Relaxed structures: La2AgIn3

Films of La2AgIn3 with (11-20) faces were cut to different thicknesses. Each has the bulk's composition, and bare surfaces. The in-plane lattice was held at the bulk's, and all atoms relaxed.

The (11-20) surface of La2AgIn3 (P3m1), 4.9 Å film, relaxed in r2SCAN:
12
Lattice="7.9808 0 0 0 8.5167 0 0 0 15.4379" pbc="T T F"
In 1.831 1.513 6.267
In 2.459 7.097 6.429
In 5.763 7.035 6.464
Ag 6.489 1.347 6.562
La 4.087 4.264 6.563
La 0.122 4.294 6.745
La 0.122 0.035 8.693
La 4.087 0.005 8.875
Ag 6.489 5.606 8.875
In 2.459 2.839 9.009
In 5.763 2.777 8.974
In 1.831 5.771 9.171

The (11-20) surface of La2AgIn3 (P3m1), 4.9 Å film, relaxed in PBEsol:
12
Lattice="7.7628 0 0 0 8.445 0 0 0 15.4379" pbc="T T F"
In 1.79 1.494 6.282
In 2.319 7.01 6.388
In 5.697 6.991 6.394
Ag 6.278 1.367 6.57
La 3.998 4.232 6.703
La 0.102 4.242 6.757
La 0.102 0.019 8.681
La 3.998 0.009 8.735
Ag 6.278 5.589 8.868
In 2.319 2.788 9.05
In 5.697 2.768 9.044
In 1.79 5.716 9.156

The (11-20) surface of La2AgIn3 (P3m1), 7.3 Å film, relaxed in r2SCAN:
18
Lattice="7.9808 0 0 0 8.5167 0 0 0 17.8757" pbc="T T F"
In 1.603 1.477 6.235
In 2.629 7.08 6.28
In 5.667 7.021 6.446
La 4.103 3.958 6.564
La 0.164 4.588 6.582
Ag 6.619 1.263 6.679
La 4.117 0.319 8.938
In 1.845 2.877 8.938
In 6.419 2.971 8.938
Ag 5.679 5.682 8.938
In 2.517 5.765 8.938
La 0.11 8.262 8.938
Ag 6.619 1.263 11.197
La 4.103 3.958 11.311
La 0.164 4.588 11.294
In 5.667 7.021 11.43
In 1.603 1.477 11.641
In 2.629 7.08 11.596

The (11-20) surface of La2AgIn3 (P3m1), 7.3 Å film, relaxed in PBEsol:
18
Lattice="7.7628 0 0 0 8.445 0 0 0 17.8757" pbc="T T F"
In 1.567 1.458 6.262
In 2.513 7.021 6.303
In 5.529 6.993 6.465
La 4.028 3.907 6.596
La 0.159 4.548 6.6
Ag 6.407 1.287 6.674
La 4.001 0.328 8.938
In 1.766 2.839 8.938
In 6.3 2.931 8.938
Ag 5.51 5.622 8.938
In 2.486 5.702 8.938
La 0.086 8.156 8.938
Ag 6.407 1.287 11.202
La 4.028 3.907 11.279
La 0.159 4.548 11.276
In 5.529 6.993 11.411
In 1.567 1.458 11.614
In 2.513 7.021 11.572

The (11-20) surface of La2AgIn3 (P3m1), 9.8 Å film, relaxed in r2SCAN:
24
Lattice="7.9808 0 0 0 8.5167 0 0 0 20.3136" pbc="T T F"
In 1.675 1.467 6.251
In 2.556 7.1 6.317
La 4.03 4.209 6.429
In 5.764 6.947 6.435
Ag 6.591 1.251 6.641
La 0.081 4.397 6.552
La 4.191 0.021 8.907
In 2.429 2.832 8.897
In 5.884 2.927 8.857
In 1.848 5.724 8.914
La 0.081 8.515 8.931
Ag 6.373 5.711 9.033
Ag 6.373 1.453 11.28
In 1.848 1.466 11.4
La 0.081 4.257 11.383
La 4.191 4.28 11.406
In 2.429 7.09 11.417
In 5.884 7.185 11.457
Ag 6.591 5.509 13.673
La 0.081 0.138 13.762
In 5.764 2.689 13.879
La 4.03 8.467 13.884
In 2.556 2.842 13.996
In 1.675 5.725 14.062

The (11-20) surface of La2AgIn3 (P3m1), 9.8 Å film, relaxed in PBEsol:
24
Lattice="7.7628 0 0 0 8.445 0 0 0 20.3136" pbc="T T F"
In 1.637 1.443 6.273
In 2.464 7.036 6.346
La 3.958 4.17 6.508
In 5.642 6.933 6.453
Ag 6.36 1.279 6.645
La 0.072 4.336 6.575
La 0.055 0.008 8.922
La 4.075 0.01 8.932
In 2.325 2.797 8.906
In 5.766 2.886 8.902
In 1.79 5.67 8.92
Ag 6.226 5.657 9.004
Ag 6.226 1.434 11.31
In 1.79 1.448 11.394
La 0.055 4.231 11.391
La 4.075 4.232 11.381
In 2.325 7.019 11.408
In 5.766 7.108 11.412
La 0.072 0.114 13.739
Ag 6.36 5.502 13.668
La 3.958 8.392 13.805
In 5.642 2.711 13.86
In 2.464 2.814 13.967
In 1.637 5.665 14.041
